Relaxed structures: YCuOS

In strained YCuOS, one O atom in 8 was replaced by N or F. All runs used one cell of 32 atoms, in which the atoms and the lattice normal to the strained plane relaxed.

YCuOS (Pmm2), under +1.6% of biaxial strain in the (001) plane (on the ordered crystal's own axes), relaxed in PBEsol (Quantum ESPRESSO):
{"group": "Pmm2", "cell": {"a": 3.88, "b": 4.301, "c": 4.027}, "sites": [["Cu", "1a", 0, 0, 0.4128], ["O", "1c", 0.5, 0, 0.6106], ["S", "1b", 0, 0.5, 0.1765], ["Y", "1d", 0.5, 0.5, 0.6928]]}

N substituting for O in YCuOS (Pmm2), under +1.6% of biaxial strain in the (001) plane (on the ordered crystal's own axes), 1 in 8, spin-polarized, relaxed in PBEsol (Quantum ESPRESSO):
{"group": "Fmm2", "cell": {"a": 8.602, "b": 15.519, "c": 16.158}, "sites": [["Cu", "8c", 0, 0.1177, 0.9907], ["Cu", "8c", 0, 0.1247, 0.7273], ["Cu", "8c", 0, 0.1249, 0.2294], ["Cu", "8c", 0, 0.1282, 0.4684], ["N", "4a", 0, 0, 0.021], ["O", "4a", 0, 0, 0.2768], ["O", "4a", 0, 0, 0.5195], ["O", "4a", 0, 0, 0.7798], ["O", "8c", 0, 0.2434, 0.026], ["O", "8c", 0, 0.2491, 0.2772], ["S", "16e", 0.2482, 0.1253, 0.6699], ["S", "16e", 0.2483, 0.1263, 0.4191], ["Y", "8b", 0.25, 0.25, 0.048], ["Y", "8b", 0.25, 0.25, 0.2985], ["Y", "8d", 0.243, 0, 0.5507], ["Y", "8d", 0.2499, 0, 0.8]]}

F substituting for O in YCuOS (Pmm2), under +1.6% of biaxial strain in the (001) plane (on the ordered crystal's own axes), 1 in 8, relaxed in PBEsol (Quantum ESPRESSO):
{"group": "Fmm2", "cell": {"a": 8.602, "b": 15.519, "c": 15.988}, "sites": [["Cu", "8c", 0, 0.1229, 0.4835], ["Cu", "8c", 0, 0.1244, 0.2304], ["Cu", "8c", 0, 0.1256, 0.7312], ["Cu", "8c", 0, 0.1688, 0.9374], ["F", "4a", 0, 0, 0.0441], ["O", "4a", 0, 0, 0.282], ["O", "4a", 0, 0, 0.5274], ["O", "4a", 0, 0, 0.7761], ["O", "8c", 0, 0.2426, 0.5292], ["O", "8c", 0, 0.2494, 0.7843], ["S", "16e", 0.2447, 0.1233, 0.9218], ["S", "16e", 0.2479, 0.1251, 0.1707], ["Y", "8b", 0.25, 0.25, 0.0502], ["Y", "8b", 0.25, 0.25, 0.2991], ["Y", "8d", 0.2458, 0, 0.5493], ["Y", "8d", 0.249, 0, 0.7983]]}
